Relaxed point defects in CdBeS2 (Pna21)

Each is one defect in a periodic cell, named by the atoms that it adds and removes. Nearby atoms may have rearranged, and its site needn't be the most stable one. Unless it was free, the lattice is the bulk crystal's, which may come from another functional.

One Cd vacancy (Be16Cd15S32), relaxed in r2SCAN:
63
Lattice="-6.443 -7.657 6.1963 0 -15.3139 12.3926 0 0 12.3926" pbc="T T T"
Cd -0.555 -0.921 2.963
Cd -2.764 -4.725 6.178
S -0.678 -1.247 6.87
S -4.641 -6.164 7.2
S -0.416 -4.625 7.15
Cd -3.79 -10.565 9.336
Cd -0.617 -8.612 9.335
Be -0.489 -4.822 9.281
Be -3.961 -6.479 9.356
Cd -0.516 -0.862 9.463
S -2.557 -4.988 9.871
S -2.986 -8.302 10.161
S -6.139 -10.744 10.256
Be -2.791 -8.671 12.314
Cd -5.82 -14.357 12.352
Cd -2.397 -12.621 12.391
Be -5.993 -10.579 12.374
Cd -2.649 -4.772 12.408
S -3.861 -10.445 12.861
S -0.721 -8.971 12.936
S -0.69 -1.169 12.898
S -3.531 -14.614 13.396
S -3.466 -6.978 13.375
S -0.308 -4.615 13.359
Cd -3.865 -10.55 15.384
Cd -0.551 -8.589 15.445
Cd -3.744 -18.185 15.505
Be -3.663 -14.359 15.504
Be -3.727 -6.665 15.489
Be -0.451 -4.792 15.478
Be -0.407 -12.482 15.653
S -2.504 -12.621 16
S -5.737 -14.158 16.06
S -2.493 -5.027 16.069
S -2.886 -8.436 16.425
S -6.08 -18.406 16.486
S -2.843 -16.025 16.485
S -6.133 -10.794 16.45
Be -2.602 -9.05 18.33
Cd -2.643 -12.413 18.545
Be -5.836 -18.189 18.573
Be -2.672 -16.223 18.596
Cd -5.858 -14.447 18.592
Be -6.064 -10.515 18.572
S -3.882 -17.844 19.176
S -3.958 -10.29 19.17
S -0.744 -8.798 19.162
S -3.513 -14.543 19.567
S -0.354 -12.164 19.581
S -6.284 -20.115 19.702
Cd -3.766 -18.155 21.692
Be -3.64 -14.341 21.693
Be -0.382 -12.48 21.693
S -5.709 -14.136 22.232
S -2.455 -12.66 22.269
S -5.858 -21.809 22.542
S -6.1 -18.38 22.696
S -2.899 -16.029 22.694
Be -5.966 -18.171 24.802
Be -2.699 -16.324 24.816
Cd -5.876 -22.069 25.074
S -3.942 -17.972 25.379
S -5.687 -21.753 28.482
